Relaxed structures from a DFT study of GaN (P63mc); wurtzite structure, in tension along [2-1-13]

They can include metastable forms, forms that only their symmetry keeps from distorting, and reference structures, such as a clean host or a free molecule. Many lattices were held, and may come from another functional.

The crystal (GaN), relaxed in r2SCAN with its tensile strain held at 1% and its other strains free:
{"group": "Cc", "cell": {"a": 3.192, "b": 5.511, "c": 5.219, "beta": 90.74}, "sites": [["Ga", "4a", 0.4991, 0.1668, 0.9994], ["N", "4a", 0.0009, 0.3331, 0.1236]]}

The crystal (GaN), relaxed in r2SCAN with its tensile strain held at 2.5% and its other strains free:
{"group": "Cc", "cell": {"a": 3.198, "b": 5.497, "c": 5.261, "beta": 91.85}, "sites": [["Ga", "4a", 0.0021, 0.333, 0.5012], ["N", "4a", 0.4979, 0.1672, 0.3758]]}

The crystal (GaN), relaxed in r2SCAN with its tensile strain held at 5% and its other strains free:
{"group": "Cc", "cell": {"a": 3.209, "b": 5.476, "c": 5.333, "beta": 93.66}, "sites": [["Ga", "4a", 0.496, 0.1674, 0.9979], ["N", "4a", 0.004, 0.3327, 0.1251]]}

The crystal (GaN), relaxed in r2SCAN with its tensile strain held at 7.5% and its other strains free:
{"group": "Cc", "cell": {"a": 3.219, "b": 5.461, "c": 5.407, "beta": 95.42}, "sites": [["Ga", "4a", 0.0058, 0.3321, 0.5029], ["N", "4a", 0.4942, 0.1669, 0.3741]]}

The crystal (GaN), relaxed in r2SCAN with its tensile strain held at 10% and its other strains free:
{"group": "Cc", "cell": {"a": 3.229, "b": 5.45, "c": 5.483, "beta": 97.17}, "sites": [["Ga", "4a", 0.4927, 0.1677, 0.9966], ["N", "4a", 0.0073, 0.3334, 0.1264]]}

The crystal (GaN), relaxed in r2SCAN with its tensile strain held at 12.5% and its other strains free:
{"group": "Cc", "cell": {"a": 3.236, "b": 5.443, "c": 5.565, "beta": 98.84}, "sites": [["Ga", "4a", 0.0087, 0.3325, 0.5038], ["N", "4a", 0.4913, 0.166, 0.3732]]}

The crystal (GaN), relaxed in r2SCAN with its tensile strain held at 15% and its other strains free:
{"group": "Cc", "cell": {"a": 3.24, "b": 5.44, "c": 5.649, "beta": 100.49}, "sites": [["Ga", "4a", 0.49, 0.1673, 0.996], ["N", "4a", 0.01, 0.3349, 0.127]]}

The crystal (GaN), relaxed in r2SCAN with its tensile strain held at 17.5% and its other strains free:
{"group": "Cc", "cell": {"a": 3.245, "b": 5.439, "c": 5.736, "beta": 102.11}, "sites": [["Ga", "4a", 0.0112, 0.3329, 0.5038], ["N", "4a", 0.4888, 0.1639, 0.3732]]}

The crystal (GaN), relaxed in r2SCAN with its tensile strain held at 22.5% and its other strains free:
{"group": "Cc", "cell": {"a": 3.218, "b": 5.482, "c": 6.1, "beta": 101.94}, "sites": [["Ga", "4a", 0.4878, 0.17, 0.0179], ["N", "4a", 0.0122, 0.3367, 0.1051]]}

The crystal (GaN), relaxed in r2SCAN with its tensile strain held at 21.25% and its other strains free:
{"group": "Cc", "cell": {"a": 3.236, "b": 5.45, "c": 5.899, "beta": 104.09}, "sites": [["Ga", "4a", 0.0148, 0.3312, 0.4996], ["N", "4a", 0.4852, 0.1619, 0.3774]]}

The crystal (GaN), relaxed in r2SCAN with its tensile strain held at 20% and its other strains free:
{"group": "Cc", "cell": {"a": 3.242, "b": 5.445, "c": 5.838, "beta": 103.54}, "sites": [["Ga", "4a", 0.0133, 0.332, 0.5018], ["N", "4a", 0.4867, 0.1625, 0.3752]]}

The crystal (GaN), relaxed in PBEsol with its tensile strain held at 1% and its other strains free:
{"group": "Cc", "cell": {"a": 3.19, "b": 5.508, "c": 5.218, "beta": 90.74}, "sites": [["Ga", "4a", 0.0009, 0.3333, 0.5007], ["N", "4a", 0.4991, 0.167, 0.3763]]}

The crystal (GaN), relaxed in PBEsol with its tensile strain held at 2.5% and its other strains free:
{"group": "Cc", "cell": {"a": 3.196, "b": 5.493, "c": 5.26, "beta": 91.84}, "sites": [["Ga", "4a", 0.0021, 0.3331, 0.5013], ["N", "4a", 0.4979, 0.1673, 0.3757]]}

The crystal (GaN), relaxed in PBEsol with its tensile strain held at 5% and its other strains free:
{"group": "Cc", "cell": {"a": 3.207, "b": 5.473, "c": 5.33, "beta": 93.67}, "sites": [["Ga", "4a", 0.0041, 0.3328, 0.5022], ["N", "4a", 0.4959, 0.1675, 0.3748]]}

The crystal (GaN), relaxed in PBEsol with its tensile strain held at 7.5% and its other strains free:
{"group": "Cc", "cell": {"a": 3.216, "b": 5.457, "c": 5.404, "beta": 95.47}, "sites": [["Ga", "4a", 0.494, 0.1673, 0.997], ["N", "4a", 0.006, 0.3326, 0.126]]}

The crystal (GaN), relaxed in PBEsol with its tensile strain held at 10% and its other strains free:
{"group": "Cc", "cell": {"a": 3.224, "b": 5.447, "c": 5.481, "beta": 97.2}, "sites": [["Ga", "4a", 0.0077, 0.3325, 0.5037], ["N", "4a", 0.4923, 0.1668, 0.3733]]}

The crystal (GaN), relaxed in PBEsol with its tensile strain held at 12.5% and its other strains free:
{"group": "Cc", "cell": {"a": 3.232, "b": 5.439, "c": 5.561, "beta": 98.91}, "sites": [["Ga", "4a", 0.4909, 0.1674, 0.9957], ["N", "4a", 0.0091, 0.3339, 0.1273]]}

The crystal (GaN), relaxed in PBEsol with its tensile strain held at 15% and its other strains free:
{"group": "Cc", "cell": {"a": 3.238, "b": 5.436, "c": 5.64, "beta": 100.65}, "sites": [["Ga", "4a", 0.4894, 0.1673, 0.9956], ["N", "4a", 0.0106, 0.335, 0.1274]]}

The crystal (GaN), relaxed in PBEsol with its tensile strain held at 17.5% and its other strains free:
{"group": "Cc", "cell": {"a": 3.241, "b": 5.437, "c": 5.727, "beta": 102.27}, "sites": [["Ga", "4a", 0.4881, 0.1671, 0.9956], ["N", "4a", 0.0119, 0.3362, 0.1274]]}

The crystal (GaN), relaxed in PBEsol with its tensile strain held at 22.5% and its other strains free:
{"group": "Cc", "cell": {"a": 3.225, "b": 5.456, "c": 5.945, "beta": 104.97}, "sites": [["Ga", "4a", 0.4827, 0.1692, 0.0021], ["N", "4a", 0.0173, 0.3388, 0.1209]]}

The crystal (GaN), relaxed in PBEsol with its tensile strain held at 21.25% and its other strains free:
{"group": "Cc", "cell": {"a": 3.235, "b": 5.448, "c": 5.882, "beta": 104.39}, "sites": [["Ga", "4a", 0.0151, 0.332, 0.5009], ["N", "4a", 0.4849, 0.162, 0.3761]]}

The crystal (GaN), relaxed in PBEsol with its tensile strain held at 20% and its other strains free:
{"group": "Cc", "cell": {"a": 3.239, "b": 5.443, "c": 5.828, "beta": 103.7}, "sites": [["Ga", "4a", 0.014, 0.3323, 0.5023], ["N", "4a", 0.486, 0.1627, 0.3747]]}

The crystal (GaN), relaxed in PBEsol with its tensile strain held at 21.88% and its other strains free:
{"group": "Cc", "cell": {"a": 3.232, "b": 5.451, "c": 5.912, "beta": 104.67}, "sites": [["Ga", "4a", 0.4842, 0.1683, 0.0001], ["N", "4a", 0.0158, 0.3383, 0.1229]]}

The crystal (GaN), relaxed in RPBE with its tensile strain held at 1% and its other strains free:
{"group": "Cc", "cell": {"a": 3.25, "b": 5.612, "c": 5.315, "beta": 90.72}, "sites": [["Ga", "4a", 0.0008, 0.3333, 0.5005], ["N", "4a", 0.4992, 0.1669, 0.3765]]}

The crystal (GaN), relaxed in RPBE with its tensile strain held at 2.5% and its other strains free:
{"group": "Cc", "cell": {"a": 3.257, "b": 5.599, "c": 5.358, "beta": 91.8}, "sites": [["Ga", "4a", 0.0018, 0.3332, 0.501], ["N", "4a", 0.4982, 0.1673, 0.376]]}

The crystal (GaN), relaxed in RPBE with its tensile strain held at 5% and its other strains free:
{"group": "Cc", "cell": {"a": 3.268, "b": 5.581, "c": 5.434, "beta": 93.57}, "sites": [["Ga", "4a", 0.0034, 0.333, 0.5018], ["N", "4a", 0.4966, 0.1674, 0.3752]]}

The crystal (GaN), relaxed in RPBE with its tensile strain held at 7.5% and its other strains free:
{"group": "Cc", "cell": {"a": 3.28, "b": 5.566, "c": 5.511, "beta": 95.28}, "sites": [["Ga", "4a", 0.0049, 0.3331, 0.5024], ["N", "4a", 0.4951, 0.1674, 0.3746]]}

The crystal (GaN), relaxed in RPBE with its tensile strain held at 10% and its other strains free:
{"group": "Cc", "cell": {"a": 3.29, "b": 5.557, "c": 5.592, "beta": 96.94}, "sites": [["Ga", "4a", 0.4939, 0.167, 0.9972], ["N", "4a", 0.0061, 0.3331, 0.1258]]}

The crystal (GaN), relaxed in RPBE with its tensile strain held at 12.5% and its other strains free:
{"group": "Cc", "cell": {"a": 3.298, "b": 5.549, "c": 5.677, "beta": 98.57}, "sites": [["Ga", "4a", 0.0072, 0.3334, 0.503], ["N", "4a", 0.4928, 0.1664, 0.374]]}

The crystal (GaN), relaxed in RPBE with its tensile strain held at 15% and its other strains free:
{"group": "Cc", "cell": {"a": 3.306, "b": 5.547, "c": 5.767, "beta": 100.11}, "sites": [["Ga", "4a", 0.0082, 0.3336, 0.5026], ["N", "4a", 0.4918, 0.1655, 0.3744]]}

The crystal (GaN), relaxed in RPBE with its tensile strain held at 20% and its other strains free:
{"group": "Cc", "cell": {"a": 3.287, "b": 5.561, "c": 6.034, "beta": 101.91}, "sites": [["Ga", "4a", 0.0121, 0.3316, 0.4932], ["N", "4a", 0.4879, 0.164, 0.3838]]}

The crystal (GaN), relaxed in RPBE with its tensile strain held at 17.5% and its other strains free:
{"group": "Cc", "cell": {"a": 3.306, "b": 5.549, "c": 5.872, "beta": 101.44}, "sites": [["Ga", "4a", 0.0098, 0.3332, 0.5007], ["N", "4a", 0.4902, 0.1647, 0.3763]]}

The crystal (GaN), relaxed in RPBE with its tensile strain held at 19.38% and its other strains free:
{"group": "Cc", "cell": {"a": 3.298, "b": 5.554, "c": 5.972, "beta": 102.15}, "sites": [["Ga", "4a", 0.0115, 0.3324, 0.4972], ["N", "4a", 0.4885, 0.1641, 0.3798]]}

The crystal (GaN), relaxed in RPBE with its tensile strain held at 18.16% and its other strains free:
{"group": "Cc", "cell": {"a": 3.304, "b": 5.55, "c": 5.904, "beta": 101.74}, "sites": [["Ga", "4a", 0.0104, 0.333, 0.4997], ["N", "4a", 0.4896, 0.1645, 0.3773]]}

The crystal (GaN), relaxed in RPBE with its tensile strain held at 18.75% and its other strains free:
{"group": "Cc", "cell": {"a": 3.303, "b": 5.552, "c": 5.936, "beta": 101.93}, "sites": [["Ga", "4a", 0.4892, 0.1672, 0.0013], ["N", "4a", 0.0108, 0.3356, 0.1217]]}
